Relaxed structures from a DFT study of these cases:
- solid C8H18Ge2 (SMILES [CH3][Ge]([CH3])([CH3])[C]#[C][Ge]([CH3])([CH3])[CH3]); molecular crystal, 2 formula units per primitive cell, hypothetical packing copied from the Si analogue
- gaseous C8H18Ge2 (SMILES [CH3][Ge]([CH3])([CH3])[C]#[C][Ge]([CH3])([CH3])[CH3]); 2 formula units per primitive cell, hypothetical packing copied from the Si analogue

They can include metastable forms, forms that only their symmetry keeps from distorting, and reference structures, such as a clean host or a free molecule. Many lattices were held, and may come from another functional.

The crystal (C8H18Ge2), relaxed in rev-vdW-DF2 with the lattice free:
{"group": "P2_1/c", "cell": {"a": 6.127, "b": 10.354, "c": 9.687, "beta": 105.94}, "sites": [["C", "4e", 0.0283, 0.5288, 0.4523], ["C", "4e", 0.154, 0.1593, 0.3505], ["C", "4e", 0.2684, 0.7206, 0.8859], ["C", "4e", 0.3301, 0.5059, 0.2411], ["Ge", "4e", 0.1194, 0.6189, 0.3037], ["H", "4e", 0.1135, 0.2318, 0.4228], ["H", "4e", 0.155, 0.6648, 0.9339], ["H", "4e", 0.2238, 0.0722, 0.4117], ["H", "4e", 0.2477, 0.0866, 0.7024], ["H", "4e", 0.2831, 0.1999, 0.3034], ["H", "4e", 0.3073, 0.6623, 0.8006], ["H", "4e", 0.3845, 0.5519, 0.1537], ["H", "4e", 0.4269, 0.7415, 0.969], ["H", "4e", 0.4813, 0.0123, 0.8313]]}

A free molecule (8 C, 2 Ge and 18 H atoms), relaxed in rev-vdW-DF2:
28
pbc="F F F"
H 3.308 -1.337 2.967
H 2.292 0.135 2.969
H 3.39 -0.188 1.599
H 0.586 -3.149 3.357
H -0.38 -1.644 3.352
H -0.757 -2.949 2.194
H 2.707 -2.551 -0.499
H 2.612 -3.744 0.83
H 1.231 -3.533 -0.287
H -3.308 1.337 -2.967
H -2.292 -0.135 -2.969
H -3.39 0.188 -1.599
H -0.586 3.149 -3.357
H 0.38 1.644 -3.352
H 0.757 2.949 -2.194
H -2.707 2.551 0.499
H -2.612 3.744 -0.83
H -1.231 3.533 0.287
C 0.314 -0.397 0.345
C -0.314 0.397 -0.345
C 2.722 -0.653 2.336
C 0.055 -2.428 2.719
C 2.04 -3.012 0.243
C -2.722 0.653 -2.336
C -0.055 2.428 -2.719
C -2.04 3.012 -0.243
Ge 1.295 -1.638 1.424
Ge -1.295 1.638 -1.424

A free molecule (8 C, 2 Ge and 18 H atoms), relaxed in rev-vdW-DF2:
28
pbc="F F F"
H -0.134 2.265 -2.989
H 1.079 3.561 -2.771
H -0.263 3.381 -1.602
H 3.215 3.333 -0.273
H 1.833 3.162 0.85
H 3.116 1.92 0.819
H 3.447 1.271 -2.832
H 3.348 -0.103 -1.692
H 2.189 0.018 -3.045
H -2.227 -4.023 0.617
H -1.929 -3.095 -0.883
H -0.552 -3.709 0.073
H -3.291 0.125 1.797
H -4.026 -1.504 1.746
H -3.692 -0.622 0.226
H 0.174 -2.354 2.917
H -1.488 -2.639 3.514
H -0.799 -0.988 3.529
C 0.374 0.394 -0.284
C -0.374 -0.394 0.284
C 0.44 2.836 -2.246
C 2.531 2.615 0.201
C 2.76 0.594 -2.305
C -1.565 -3.289 0.135
C -3.326 -0.822 1.243
C -0.84 -1.934 2.973
Ge 1.541 1.625 -1.169
Ge -1.541 -1.625 1.169
